Relaxed structures from a DFT study of gaseous LaF3; name: lanthanum trifluoride

They can include metastable forms and fragments. An ion may have rearranged or come apart. Learned potentials proposed many of the starting structures.

The neutral form of LaF3 (3 F and 1 La atoms, singlet), relaxed in ωB97X-D3(BJ):
4
pbc="F F F"
La -0.2 0.202 0.039
F -0.438 -0.178 -2.071
F 1.558 1.295 0.644
F -0.919 -1.319 1.388

The cation of LaF3 (3 F and 1 La atoms, charge +1, doublet), relaxed in ωB97X-D3(BJ):
4
pbc="F F F"
La -0.72 0.575 -0.082
F -1.259 -0.573 -1.698
F 1.518 0.58 0.31
F 0.462 -0.582 1.47

The anion of LaF3 (3 F and 1 La atoms, charge -1, doublet), relaxed in ωB97X-D3(BJ):
4
pbc="F F F"
La -0.402 0.385 0.088
F -0.374 -0.201 -2.035
F 1.566 1.215 0.627
F -0.79 -1.399 1.321
